Relaxed structures: Si0.0625Ge0.90625Sn0.03125/Si on Si(110)

Each layer is strained to the substrate's lattice, and an alloy is one quasirandom cell.

Bulk Si0.0625Ge0.90625Sn0.03125, strained in its (110) plane (29 Ge, 2 Si and 1 Sn atoms), relaxed in r2SCAN+rVV10:
32
Lattice="7.682 0 0 0 10.864 0 0 0 8.1944" pbc="T T T"
Ge 3.86 0.047 1.041
Ge 1.917 4.044 1.029
Ge 5.764 4.016 1.041
Ge 3.861 5.437 1.041
Ge 7.662 5.441 1.039
Ge 5.767 9.478 1.026
Ge 7.66 0.074 1.07
Ge 1.913 9.562 1.126
Ge 3.864 1.348 3.077
Si 7.662 1.355 3.077
Ge 1.898 2.713 3.075
Ge 5.788 2.729 3.074
Ge 3.851 6.768 3.077
Ge 7.672 6.769 3.077
Ge 1.921 8.168 3.074
Ge 5.761 8.2 3.102
Ge 1.914 9.56 5.023
Ge 3.883 0.026 5.105
Ge 7.638 0.053 5.077
Ge 1.917 4.038 5.117
Ge 5.765 4.018 5.106
Ge 3.854 5.429 5.104
Ge 7.669 5.434 5.106
Si 5.767 9.489 5.117
Ge 5.767 8.196 7.138
Ge 3.843 1.323 7.166
Ge 7.68 1.323 7.167
Ge 1.92 2.737 7.168
Ge 5.762 2.737 7.17
Ge 3.927 6.695 7.165
Ge 7.596 6.689 7.165
Sn 1.916 8.2 7.173

A superlattice of the two layers (58 Ge, 68 Si and 2 Sn atoms), relaxed in r2SCAN:
128
Lattice="7.682 0 0 0 10.864 0 0 0 31.7528" pbc="T T T"
Ge 3.84 0.032 0.993
Ge 0.002 0.059 1.033
Ge 1.916 4.035 1.022
Ge 5.766 4.05 0.984
Ge 0.001 5.481 1.003
Ge 3.839 5.471 1.012
Ge 1.914 9.473 0.973
Ge 5.768 9.476 1.02
Ge 3.857 1.334 3.039
Si 7.667 1.339 3.048
Ge 5.788 2.73 3.013
Ge 1.921 8.172 3.01
Ge 1.895 2.709 3.068
Ge 3.85 6.766 3.069
Ge 7.673 6.767 3.067
Ge 5.761 8.204 3.098
Ge 1.914 9.567 4.967
Ge 3.887 0.031 5.084
Ge 7.633 0.057 5.06
Ge 1.917 4.03 5.11
Ge 5.765 3.996 5.073
Ge 3.858 5.419 5.091
Ge 7.665 5.424 5.091
Si 5.767 9.487 5.111
Sn 1.916 8.205 7.13
Ge 5.768 8.191 7.129
Ge -0.001 1.316 7.158
Ge 3.842 1.317 7.156
Ge 1.919 2.733 7.163
Ge 5.763 2.731 7.153
Ge 3.926 6.691 7.15
Ge 7.598 6.684 7.15
Ge 3.86 0.04 9.227
Ge 1.917 4.039 9.218
Ge 5.764 4.013 9.222
Ge 3.859 5.435 9.224
Ge 7.663 5.44 9.224
Ge 5.767 9.47 9.214
Ge 7.66 0.066 9.256
Ge 1.913 9.549 9.302
Ge 3.864 1.34 11.269
Si 7.661 1.348 11.264
Ge 1.897 2.707 11.265
Ge 5.788 2.728 11.264
Ge 3.852 6.76 11.267
Ge 7.671 6.762 11.269
Ge 1.921 8.163 11.264
Ge 5.761 8.196 11.292
Ge 1.913 9.547 13.227
Ge 3.883 0.023 13.305
Ge 7.637 0.051 13.267
Ge 1.916 4.027 13.312
Ge 5.766 4.007 13.309
Ge 3.854 5.424 13.298
Ge 7.669 5.434 13.307
Si 5.768 9.481 13.308
Ge 5.764 8.205 15.34
Ge 3.843 1.306 15.383
Ge 7.68 1.304 15.37
Ge 1.92 2.739 15.375
Ge 5.762 2.743 15.394
Ge 3.93 6.677 15.369
Ge 7.592 6.674 15.383
Sn 1.917 8.202 15.4
Si 3.861 0.014 17.395
Si 7.662 0.013 17.386
Si 5.76 4.049 17.401
Si 1.921 4.082 17.355
Si 3.86 5.399 17.374
Si 7.663 5.394 17.381
Si 5.761 9.51 17.356
Si 1.921 9.6 17.5
Si 3.849 1.376 19.3
Si 7.674 1.376 19.293
Si 1.921 2.719 19.274
Si 5.761 2.718 19.321
Si -0.001 6.792 19.274
Si 3.842 6.792 19.271
Si 1.92 8.144 19.321
Si 5.762 8.143 19.269
Si 1.92 4.08 21.195
Si 5.762 4.094 21.217
Si 0.003 5.442 21.201
Si 3.838 5.442 21.2
Si 1.92 9.502 21.231
Si 5.762 9.508 21.191
Si 0.003 10.862 21.201
Si 3.838 10.861 21.204
Si -0.001 1.362 23.12
Si 3.842 1.362 23.12
Si 1.921 2.719 23.116
Si 5.762 2.721 23.124
Si 0.001 6.796 23.123
Si 3.84 6.797 23.123
Si 1.92 8.152 23.144
Si 5.762 8.153 23.117
Si 3.842 0.006 25.041
Si 7.681 0.007 25.044
Si 1.92 4.077 25.038
Si 5.762 4.077 25.042
Si 3.842 5.434 25.041
Si 7.681 5.434 25.04
Si 5.762 9.512 25.04
Si 1.92 9.515 25.051
Si 3.842 1.364 26.959
Si 7.681 1.365 26.965
Si 1.921 2.72 26.96
Si 5.761 2.72 26.959
Si 0 6.795 26.958
Si 3.841 6.795 26.96
Si 1.92 8.151 26.959
Si 5.762 8.153 26.962
Si 0 0.001 28.883
Si 3.841 0.002 28.874
Si 1.921 4.083 28.878
Si 5.761 4.084 28.872
Si 0 5.431 28.873
Si 3.841 5.435 28.879
Si 1.921 9.517 28.866
Si 5.761 9.514 28.883
Si 0.001 1.375 30.79
Si 3.841 1.376 30.776
Si 1.92 2.712 30.785
Si 5.763 2.708 30.77
Si 0.002 6.807 30.773
Si 3.839 6.807 30.785
Si 1.918 8.142 30.759
Si 5.764 8.14 30.791
